Relaxed point defects in CaSc2O4 (Pnma)

Each is one defect in a periodic cell, named by the atoms that it adds and removes. Nearby atoms may have rearranged, and its site needn't be the most stable one. Unless it was free, the lattice is the bulk crystal's, which may come from another functional.

Sc in place of one O atom (Ca16O63Sc33, charge +1), loosely relaxed in r2SCAN+rVV10:
112
Lattice="-9.4004 -6.2625 0 9.4004 -6.2625 0 0 -6.2625 11.0674" pbc="T T T"
O -8.186 -7.04 0.245
O 1.185 -10.145 0.256
O 1.15 -7.03 0.284
O 1.184 -3.925 0.258
O 4.081 -10.208 0.793
O 3.96 -7.054 0.832
O 3.971 -3.936 0.813
O -5.352 -6.988 0.904
Sc -3.576 -5.289 0.892
Sc -0.737 -10.174 1.189
Sc -3.965 -8.758 1.167
Sc 5.388 -8.593 1.24
Sc -0.73 -7.046 1.236
Sc 8.668 -7.033 1.175
Sc 5.383 -5.524 1.238
Sc -0.693 -3.874 1.214
Ca 2.28 -11.671 1.605
Ca -7.092 -8.625 1.693
Ca 2.338 -8.6 1.7
Ca 2.322 -5.484 1.696
O -2.719 -10.217 1.925
O 6.682 -7.036 1.921
O -2.712 -7.054 2.024
O -2.647 -3.811 1.972
O -0.164 -11.733 2.376
O -0.191 -8.622 2.417
O -0.17 -5.463 2.424
O -0.135 -2.318 2.384
Sc -4.611 -6.663 2.81
O -4.958 -8.684 3.095
O 4.494 -8.622 3.125
O 4.503 -5.5 3.131
O -7.415 -7.043 3.547
O 1.965 -10.162 3.597
O 1.972 -7.047 3.609
O 1.968 -3.911 3.624
Ca -2.399 -11.745 3.844
Ca 6.988 -8.584 3.846
Ca -2.335 -8.637 3.869
Ca -2.234 -5.388 3.907
Sc 0.677 -11.725 4.27
Sc -8.743 -8.616 4.291
Sc 0.705 -8.61 4.303
Sc 0.741 -5.481 4.316
Sc -5.448 -10.208 4.356
Sc 3.931 -10.172 4.36
Sc 3.955 -7.06 4.355
O -0.742 -13.3 4.668
O -0.734 -10.182 4.683
O -0.734 -7.044 4.709
O -0.712 -3.885 4.703
Sc -5.784 -7.126 4.77
O -3.671 -7.011 5.07
O -3.527 -10.174 5.266
O 5.877 -10.175 5.267
O 5.878 -7.046 5.275
O -5.883 -11.768 5.786
O 3.515 -8.609 5.804
O 3.457 -11.694 5.934
O -5.926 -8.737 5.944
O 0.739 -14.853 6.387
O 0.73 -11.746 6.374
O 0.759 -8.619 6.389
O 0.762 -5.474 6.393
Sc -0.685 -13.3 6.744
Sc -3.961 -11.76 6.729
Sc 5.443 -11.727 6.702
Sc -3.942 -8.639 6.721
Sc 5.44 -8.622 6.71
Sc -0.666 -10.187 6.76
Sc 8.733 -10.162 6.785
Sc -0.634 -7.043 6.782
Ca 2.38 -10.163 7.244
Ca 2.425 -7.056 7.239
Ca -7.028 -10.211 7.261
O -1.966 -14.872 7.443
Ca 2.314 -13.306 7.384
O 7.439 -11.752 7.402
O -1.967 -11.745 7.424
O -1.96 -8.595 7.404
O -4.561 -13.336 7.895
O 4.903 -13.31 7.89
O -4.496 -10.161 7.905
O 4.921 -10.19 7.932
O 0.177 -16.425 8.689
O 0.17 -13.293 8.697
O 0.156 -10.189 8.697
O 0.193 -7.045 8.686
O 2.732 -14.861 9.19
O 2.716 -11.751 9.192
O -6.665 -11.735 9.168
O 2.743 -8.623 9.157
Ca -2.282 -13.33 9.319
Ca -2.276 -10.152 9.318
Ca 7.1 -10.188 9.357
Ca -2.276 -7.042 9.359
Sc -5.366 -13.297 9.832
Sc 4.076 -13.311 9.817
Sc -5.367 -10.163 9.793
Sc 4.024 -10.189 9.801
Sc 0.737 -14.865 9.908
Sc -8.65 -11.74 9.87
Sc 0.737 -11.737 9.911
Sc 0.761 -8.609 9.879
O -3.94 -11.768 9.981
O -3.945 -14.871 10.202
O 5.471 -11.753 10.214
O -3.914 -8.599 10.202
O -1.2 -14.865 10.842
O 8.242 -11.737 10.806
O -1.147 -8.597 10.813
O -1.304 -11.732 10.904

Sc in place of one O atom (Ca16O63Sc33, charge +3), relaxed in r2SCAN+rVV10:
112
Lattice="-9.4004 -6.2625 0 9.4004 -6.2625 0 0 -6.2625 11.0674" pbc="T T T"
O 1.198 -10.151 0.272
O -8.145 -7.044 0.266
O 1.145 -7.031 0.295
O 1.186 -3.926 0.272
O 4.091 -10.235 0.791
O 3.967 -7.054 0.82
O 4.014 -3.902 0.782
Sc -3.675 -5.295 0.863
Sc -3.886 -8.804 1.037
O -5.199 -6.938 0.959
Sc -0.72 -10.187 1.195
Sc 5.395 -8.582 1.232
Sc -0.687 -7.042 1.249
Sc 8.676 -7.038 1.179
Sc 5.389 -5.535 1.23
Sc -0.703 -3.88 1.213
Ca 2.327 -11.698 1.651
Ca -7.089 -8.639 1.702
Ca 2.34 -8.607 1.692
Ca 2.332 -5.481 1.693
O -2.716 -10.211 1.92
O 6.678 -7.045 1.916
O -2.689 -3.86 1.943
O -2.702 -6.98 2.033
O -0.183 -11.743 2.384
O -0.203 -8.621 2.437
O -0.177 -5.457 2.437
O -0.157 -2.327 2.393
Sc -4.452 -6.929 2.908
O -5.03 -8.725 3.04
O 4.494 -8.632 3.111
O 4.496 -5.488 3.115
O 1.975 -10.188 3.596
O 1.974 -7.05 3.601
O -7.455 -7.04 3.607
O 1.958 -3.911 3.626
Ca -2.42 -11.758 3.837
Ca 6.989 -8.586 3.84
Ca -2.247 -8.688 3.895
Ca -2.198 -5.377 3.916
Sc 0.624 -11.722 4.265
Sc -8.765 -8.628 4.294
Sc 0.742 -8.611 4.314
Sc 3.957 -7.056 4.337
Sc 0.753 -5.484 4.324
Sc -5.469 -10.225 4.366
Sc 3.936 -10.148 4.351
O -0.769 -13.305 4.67
O -0.728 -10.184 4.696
O -0.739 -7.048 4.721
O -0.715 -3.891 4.719
Sc -5.943 -6.988 4.903
O -3.761 -7.028 4.968
O 5.86 -10.188 5.246
O -3.539 -10.169 5.251
O 5.869 -7.046 5.274
O -5.886 -11.763 5.768
O 3.515 -8.62 5.767
O 3.451 -11.629 5.948
O -5.929 -8.711 5.885
O 0.742 -14.84 6.394
O 0.735 -11.764 6.375
O 0.767 -8.617 6.391
O 0.771 -5.469 6.399
Sc -0.709 -13.303 6.732
Sc -3.957 -11.747 6.717
Sc 5.462 -11.702 6.722
Sc -3.954 -8.636 6.701
Sc 5.446 -8.608 6.703
Sc -0.659 -10.188 6.765
Sc 8.747 -10.16 6.793
Sc -0.621 -7.044 6.792
Ca -7.026 -10.197 7.249
Ca 2.42 -7.044 7.222
Ca 2.355 -10.138 7.262
O -1.972 -14.876 7.435
O -1.972 -11.734 7.425
O -1.967 -8.591 7.377
O -1.963 -5.493 7.391
Ca 2.221 -13.304 7.489
O -4.57 -13.319 7.896
O 4.874 -13.303 7.851
O 4.917 -10.184 7.917
O -4.518 -10.149 7.89
O 0.174 -16.426 8.706
O 0.155 -13.295 8.715
O 0.168 -10.181 8.699
O 0.198 -7.043 8.699
O 2.719 -14.855 9.201
O 2.709 -11.75 9.203
O -6.648 -11.734 9.164
O 2.754 -8.609 9.166
Ca -2.257 -13.318 9.316
Ca 7.122 -10.195 9.342
Ca -2.261 -10.126 9.295
Ca -2.254 -7.038 9.366
Sc -5.372 -13.298 9.79
Sc 4.093 -13.307 9.806
Sc 4.02 -10.203 9.775
Sc -5.381 -10.14 9.775
Sc 0.723 -14.875 9.927
Sc -8.634 -11.74 9.886
Sc 0.722 -11.726 9.927
Sc 0.767 -8.603 9.892
O -3.915 -11.73 10.007
O -3.938 -14.865 10.138
O 5.479 -11.752 10.201
O -3.915 -8.605 10.197
O 8.256 -11.741 10.813
O -1.143 -8.599 10.817
O -1.234 -14.863 10.877
O -1.313 -11.727 10.908

Sc in place of one O atom (Ca16O63Sc33, charge +5), relaxed in r2SCAN+rVV10:
112
Lattice="-9.4004 -6.2625 0 9.4004 -6.2625 0 0 -6.2625 11.0674" pbc="T T T"
O -8.157 -7.059 0.228
O 1.192 -10.135 0.253
O 1.09 -7.03 0.32
O 1.168 -3.944 0.276
O 3.971 -7.088 0.802
Sc -3.513 -5.382 0.802
O 4.055 -3.921 0.769
O -5.245 -6.944 0.906
O -5.244 -4.081 0.885
Sc -3.787 -8.807 1.022
Sc -0.713 -10.203 1.205
Sc 5.404 -8.624 1.25
Sc 8.693 -7.045 1.184
Sc 5.413 -5.561 1.205
Sc -0.726 -7.048 1.287
Sc -0.689 -3.867 1.258
Ca 2.252 -11.689 1.515
Ca -7.069 -8.679 1.617
Ca 2.339 -8.597 1.706
Ca 2.351 -5.497 1.671
O -2.676 -10.273 1.905
O 6.701 -7.078 1.918
O -2.688 -3.903 2.003
O -2.838 -6.963 2.073
O -0.057 -11.766 2.365
O -0.024 -2.301 2.381
O -0.251 -8.624 2.451
O -0.186 -5.463 2.462
Sc -4.796 -6.945 2.871
O -4.775 -8.793 2.974
O 4.5 -8.621 3.122
O 4.527 -5.496 3.089
O -6.871 -6.818 3.525
O 2.001 -10.143 3.574
O 1.975 -7.048 3.599
O 2.001 -3.897 3.594
Ca -2.38 -11.762 3.832
Ca -2.33 -8.672 3.855
Ca 6.986 -8.583 3.855
Ca -2.19 -5.393 3.897
Sc 0.699 -11.669 4.261
Sc -5.435 -10.229 4.337
Sc -8.741 -8.686 4.305
Sc 0.695 -8.589 4.303
Sc 3.974 -7.007 4.313
Sc 0.781 -5.49 4.317
Sc 3.866 -9.991 4.481
O -0.661 -13.306 4.62
O -0.707 -10.208 4.672
O -0.781 -7.048 4.726
O -0.687 -3.862 4.707
O -3.975 -6.766 4.797
O 5.834 -10.166 5.221
O -3.517 -10.149 5.277
Sc -5.915 -7.003 5.294
O 5.903 -7.035 5.271
O -5.875 -11.761 5.739
O 3.51 -8.557 5.781
O 3.429 -11.446 5.929
O -5.913 -8.843 5.864
O 0.78 -14.82 6.392
O 0.753 -11.774 6.371
O 0.745 -8.618 6.383
O 0.765 -5.471 6.395
Sc -0.716 -13.292 6.69
Sc -3.957 -11.767 6.709
Sc 5.465 -11.63 6.732
Sc 5.47 -8.58 6.723
Sc -0.678 -10.189 6.752
Sc 8.76 -10.158 6.799
Sc -3.969 -8.734 6.792
Sc -0.632 -7.045 6.792
Ca 2.414 -7.033 7.212
Ca -7.02 -10.216 7.278
Ca 2.299 -10.117 7.33
O -1.959 -14.873 7.403
O -1.972 -11.736 7.399
O -1.996 -8.581 7.397
O -1.977 -5.492 7.376
Ca 2.106 -13.298 7.627
O 4.633 -13.298 7.63
O -4.586 -13.318 7.879
O -4.552 -10.194 7.93
O 4.939 -10.153 7.93
O 0.149 -16.415 8.705
O 0.101 -13.291 8.739
O 0.142 -10.198 8.7
O 0.169 -7.056 8.697
O 2.697 -14.873 9.247
O -6.665 -11.743 9.184
O 2.738 -8.625 9.178
Ca -2.264 -13.334 9.281
O 2.679 -11.751 9.252
Ca 7.115 -10.205 9.34
Ca -2.262 -10.139 9.295
Ca -2.214 -7.053 9.41
Sc -5.381 -13.32 9.781
Sc 4.086 -13.33 9.798
Sc -5.4 -10.179 9.837
Sc 4.025 -10.21 9.786
Sc -8.659 -11.747 9.85
Sc 0.749 -8.612 9.889
Sc 0.688 -14.874 9.957
O -3.916 -11.752 9.974
Sc 0.695 -11.726 9.959
O -3.94 -14.863 10.118
O 5.48 -11.801 10.148
O -3.935 -8.623 10.178
O 8.257 -11.75 10.824
O -1.154 -8.622 10.847
O -1.287 -14.869 10.917
O -1.399 -11.724 10.972

Sc in place of one O atom (Ca16O63Sc33, charge -1, atomic moments summing to 1.7 μB), relaxed in r2SCAN+rVV10:
112
Lattice="-9.4004 -6.2625 0 9.4004 -6.2625 0 0 -6.2625 11.0674" pbc="T T T"
O 1.219 -10.185 0.231
O -8.181 -7.038 0.232
O 1.251 -7.067 0.303
O 1.251 -3.896 0.305
O 3.966 -10.169 0.858
O -5.434 -7.054 0.858
O 3.978 -7.037 0.863
O 3.977 -3.922 0.862
Sc -0.696 -10.167 1.186
Sc -4.01 -8.618 1.22
Sc 5.391 -8.604 1.221
Sc 8.704 -7.054 1.185
Sc -0.724 -7.038 1.173
Sc -4.018 -5.48 1.228
Sc 5.407 -5.479 1.213
Sc -0.723 -3.921 1.174
Ca 2.305 -11.744 1.699
Ca -7.074 -8.609 1.687
Ca 2.326 -8.616 1.686
Ca 2.359 -5.482 1.768
O -2.703 -10.173 1.865
O -2.712 -7.035 1.884
O 6.698 -7.049 1.866
O -2.713 -3.925 1.884
O -0.085 -11.742 2.309
O -0.086 -8.566 2.319
O -0.088 -2.393 2.32
O -0.123 -5.48 2.358
O -4.857 -5.481 3.141
O -4.815 -8.627 3.165
O 4.584 -8.599 3.164
O 4.611 -5.482 3.179
O 2.01 -10.161 3.6
O -7.39 -7.063 3.598
O 2.037 -7.025 3.631
O 2.038 -3.937 3.631
Ca -2.362 -11.744 3.755
Ca 6.992 -8.671 3.768
Ca -2.41 -8.554 3.766
Ca -2.395 -5.48 3.838
Sc -8.685 -8.632 4.24
Sc 0.715 -8.591 4.24
O -0.742 -13.372 4.348
Sc 0.68 -11.743 4.283
Sc 3.965 -10.183 4.335
O -0.743 -10.115 4.344
Sc -5.436 -7.042 4.336
Sc 0.669 -5.48 4.291
Sc -5.407 -10.18 4.364
Sc 3.993 -7.046 4.364
O -0.759 -7.003 4.634
O -0.759 -3.959 4.634
O 5.873 -10.188 5.293
O -3.527 -7.036 5.292
O -3.357 -13.32 5.373
O -3.356 -10.167 5.374
O -5.831 -11.744 5.79
O 3.506 -11.743 5.764
O -5.866 -8.644 5.773
O 3.533 -8.581 5.773
O 0.655 -14.883 6.302
Sc -1.168 -13.593 6.268
Sc -1.176 -9.894 6.263
O 0.652 -8.604 6.301
O 0.755 -5.48 6.36
Sc 5.431 -11.744 6.719
Sc -3.974 -11.744 6.79
Sc 8.685 -10.181 6.76
Sc -3.967 -8.574 6.763
Sc 5.433 -8.647 6.762
Sc -0.715 -7.041 6.761
Ca 2.419 -13.397 7.19
Ca -7.051 -10.188 7.225
Ca 2.419 -10.088 7.19
Ca 2.349 -7.035 7.225
O 7.405 -11.742 7.464
O -2.065 -14.979 7.614
Sc -0.105 -11.739 7.615
O -2.064 -8.507 7.614
O -2.103 -11.741 7.674
O -4.559 -13.329 7.933
O 4.82 -13.287 7.922
O -4.56 -10.157 7.931
O 4.819 -10.199 7.921
O 0.222 -16.446 8.641
O 0.224 -7.04 8.64
O 0.261 -13.332 8.705
O 0.269 -10.154 8.709
O 2.738 -14.884 9.142
O -6.661 -11.743 9.129
O 2.73 -11.744 9.128
O 2.739 -8.601 9.143
Ca -2.307 -13.346 9.389
Ca 7.102 -10.192 9.402
Ca -2.307 -10.138 9.39
Ca -2.298 -7.029 9.4
Sc -5.392 -13.306 9.83
Sc 4.007 -13.309 9.828
Sc -5.392 -10.179 9.83
Sc 4.007 -10.176 9.827
Sc 0.766 -14.893 9.882
Sc -8.641 -11.743 9.866
Sc 0.768 -8.592 9.884
Sc 0.885 -11.743 10.095
O -3.959 -14.885 10.222
O -3.958 -11.743 10.228
O 5.445 -11.743 10.215
O -3.958 -8.602 10.222
O -1.149 -14.875 10.808
O -1.123 -11.742 10.801
O 8.255 -11.743 10.807
O -1.147 -8.61 10.808

Sc in place of one O atom (Ca16O63Sc33, charge +2, atomic moments summing to 0.9 μB), loosely relaxed in r2SCAN+rVV10:
112
Lattice="-9.4004 -6.2625 0 9.4004 -6.2625 0 0 -6.2625 11.0674" pbc="T T T"
O 1.19 -10.154 0.267
O -8.156 -7.043 0.259
O 1.144 -7.035 0.294
O 1.191 -3.924 0.266
O 4.058 -10.193 0.797
O 3.964 -7.046 0.813
O 4.01 -3.923 0.769
O -5.263 -6.984 0.956
Sc -3.725 -5.278 0.964
Sc -3.905 -8.77 1.068
Sc -0.727 -10.185 1.189
Sc 5.393 -8.563 1.226
Sc -0.712 -7.042 1.246
Sc 8.675 -7.039 1.173
Sc 5.386 -5.518 1.223
Sc -0.7 -3.882 1.2
Ca 2.327 -11.701 1.648
Ca -7.076 -8.64 1.696
Ca 2.339 -8.608 1.685
Ca 2.334 -5.484 1.691
O -2.715 -10.211 1.911
O 6.681 -7.035 1.906
O -2.673 -3.823 1.928
O -2.711 -7.004 2.045
O -0.194 -11.741 2.379
O -0.202 -8.623 2.431
O -0.178 -5.458 2.429
O -0.158 -2.327 2.385
O -5.006 -8.792 3.004
Sc -4.531 -6.931 2.977
O 4.504 -8.614 3.11
O 4.503 -5.5 3.113
O 1.975 -10.187 3.592
O 1.975 -7.051 3.599
O -7.473 -7.041 3.592
O 1.956 -3.917 3.622
Ca -2.426 -11.758 3.829
Ca 6.992 -8.588 3.833
Ca -2.261 -8.678 3.886
Ca -2.211 -5.39 3.887
Sc 0.617 -11.723 4.257
Sc 3.951 -10.15 4.339
Sc -8.762 -8.627 4.286
Sc 0.742 -8.612 4.308
Sc 3.959 -7.053 4.342
Sc 0.745 -5.484 4.316
Sc -5.463 -10.221 4.364
O -0.771 -13.305 4.67
O -0.729 -10.182 4.693
O -0.733 -7.052 4.715
O -0.715 -3.894 4.709
Sc -6.016 -6.973 4.975
O -3.751 -7.038 5.024
O 5.878 -10.179 5.244
O -3.523 -10.182 5.252
O 5.877 -7.046 5.274
O -5.879 -11.772 5.777
O 3.523 -8.606 5.77
O 3.484 -11.551 5.946
O -5.909 -8.77 5.883
O 0.743 -14.846 6.389
O 0.743 -11.764 6.368
O 0.769 -8.616 6.387
O 0.772 -5.471 6.393
Sc -0.704 -13.304 6.734
Sc -3.953 -11.747 6.719
Sc 5.467 -11.703 6.708
Sc -3.956 -8.631 6.684
Sc 5.449 -8.605 6.706
Sc -0.661 -10.187 6.767
Sc 8.746 -10.163 6.784
Sc -0.621 -7.045 6.784
Ca -7.021 -10.203 7.25
Ca 2.431 -7.043 7.231
Ca 2.359 -10.129 7.259
O -1.964 -14.873 7.437
O -1.965 -11.737 7.433
O -1.961 -8.593 7.383
O -1.955 -5.494 7.397
Ca 2.23 -13.311 7.484
O 4.856 -13.301 7.841
O -4.555 -13.317 7.904
O -4.496 -10.155 7.901
O 4.944 -10.18 7.925
O 0.177 -16.426 8.699
O 0.163 -13.298 8.708
O 0.173 -10.182 8.694
O 0.204 -7.043 8.691
O 2.722 -14.861 9.201
O -6.649 -11.735 9.165
O 2.717 -11.747 9.197
O 2.757 -8.609 9.162
Ca -2.269 -13.31 9.329
Ca 7.119 -10.191 9.341
Ca -2.272 -10.139 9.313
Ca -2.251 -7.04 9.359
Sc -5.363 -13.293 9.823
Sc 4.093 -13.306 9.8
Sc -5.369 -10.151 9.781
Sc 4.029 -10.197 9.774
Sc 0.725 -14.874 9.924
Sc -8.633 -11.739 9.882
Sc 0.727 -11.73 9.925
Sc 0.772 -8.603 9.886
O -3.932 -11.743 10.051
O -3.935 -14.863 10.152
O 5.486 -11.759 10.193
O -3.912 -8.596 10.192
O 8.257 -11.741 10.806
O -1.138 -8.598 10.806
O -1.226 -14.863 10.866
O -1.272 -11.731 10.889

Sc in place of one O atom (Ca16O63Sc33, charge +4, atomic moments summing to 0.5 μB), relaxed in r2SCAN+rVV10:
112
Lattice="-9.4004 -6.2625 0 9.4004 -6.2625 0 0 -6.2625 11.0674" pbc="T T T"
O 1.196 -10.145 0.267
O -8.153 -7.048 0.256
O 1.126 -7.024 0.301
O 1.172 -3.934 0.276
O 3.971 -7.071 0.827
Sc -3.53 -5.34 0.76
O -5.255 -4.043 0.82
O 4.013 -3.894 0.8
O -5.199 -6.892 0.94
Sc -3.883 -8.802 1.058
Sc -0.729 -10.189 1.196
Sc 5.394 -8.619 1.244
Sc 8.67 -7.039 1.178
Sc 5.399 -5.549 1.227
Sc -0.698 -3.873 1.236
Sc -0.691 -7.049 1.263
Ca 2.275 -11.688 1.596
Ca -7.092 -8.638 1.691
Ca 2.338 -8.601 1.701
Ca 2.334 -5.482 1.687
O -2.716 -10.216 1.925
O 6.678 -7.061 1.923
O -2.747 -6.968 2.046
O -2.696 -3.904 1.983
O -0.155 -11.746 2.375
O -0.221 -8.622 2.441
O -0.17 -5.461 2.448
O -0.134 -2.318 2.393
Sc -4.534 -6.821 2.864
O -4.959 -8.651 3.066
O 4.483 -8.642 3.119
O 4.505 -5.48 3.112
O 1.983 -10.188 3.582
O 1.977 -7.053 3.603
O -7.356 -7.016 3.584
O 1.983 -3.895 3.616
Ca -2.404 -11.755 3.841
Ca 6.993 -8.587 3.849
Ca -2.287 -8.671 3.892
Ca -2.154 -5.38 3.926
Sc 0.648 -11.715 4.264
Sc -8.748 -8.622 4.293
Sc 0.72 -8.606 4.312
Sc 3.965 -7.04 4.324
Sc 0.782 -5.478 4.329
Sc -5.452 -10.227 4.355
Sc 3.896 -10.091 4.413
O -0.742 -13.303 4.658
O -0.727 -10.187 4.686
O -0.74 -7.049 4.724
O -0.692 -3.877 4.718
O -3.804 -6.93 4.911
Sc -5.909 -7.062 4.958
O 5.841 -10.196 5.225
O -3.541 -10.154 5.259
O 5.872 -7.046 5.271
O -5.886 -11.756 5.75
O 3.508 -8.616 5.766
O 3.438 -11.638 5.918
O -5.931 -8.735 5.908
O 0.758 -14.828 6.393
O 0.737 -11.762 6.375
O 0.765 -8.622 6.39
O 0.774 -5.472 6.403
Sc -0.703 -13.298 6.721
Sc -3.96 -11.756 6.717
Sc 5.46 -11.697 6.72
Sc -3.95 -8.663 6.745
Sc 5.456 -8.61 6.706
Sc -0.66 -10.19 6.753
Sc 8.757 -10.156 6.793
Sc -0.621 -7.043 6.794
Ca 2.416 -7.049 7.214
Ca -7.028 -10.207 7.268
Ca 2.343 -10.149 7.281
O -1.971 -14.878 7.422
O -1.974 -11.735 7.408
O -1.972 -8.589 7.379
O -1.967 -5.489 7.378
Ca 2.21 -13.301 7.513
O 4.849 -13.303 7.832
O -4.588 -13.332 7.877
O -4.535 -10.158 7.896
O 4.909 -10.183 7.914
O 0.17 -16.422 8.705
O 0.144 -13.29 8.721
O 0.156 -10.19 8.703
O 0.183 -7.049 8.701
O 2.717 -14.86 9.218
O 2.701 -11.75 9.219
O -6.656 -11.739 9.17
O 2.747 -8.618 9.17
Ca -2.253 -13.335 9.291
Ca 7.117 -10.199 9.345
Ca -2.255 -10.123 9.275
Ca -2.254 -7.04 9.374
Sc -5.38 -13.308 9.775
Sc 4.093 -13.319 9.814
Sc -5.387 -10.155 9.799
Sc 4.024 -10.203 9.786
Sc 0.716 -14.873 9.932
Sc -8.647 -11.744 9.872
O -3.909 -11.743 9.941
Sc 0.727 -11.726 9.929
Sc 0.758 -8.608 9.893
O -3.942 -14.86 10.151
O 5.472 -11.758 10.2
O -3.92 -8.621 10.202
O 8.249 -11.742 10.816
O -1.152 -8.61 10.829
O -1.24 -14.861 10.883
O -1.391 -11.726 10.948
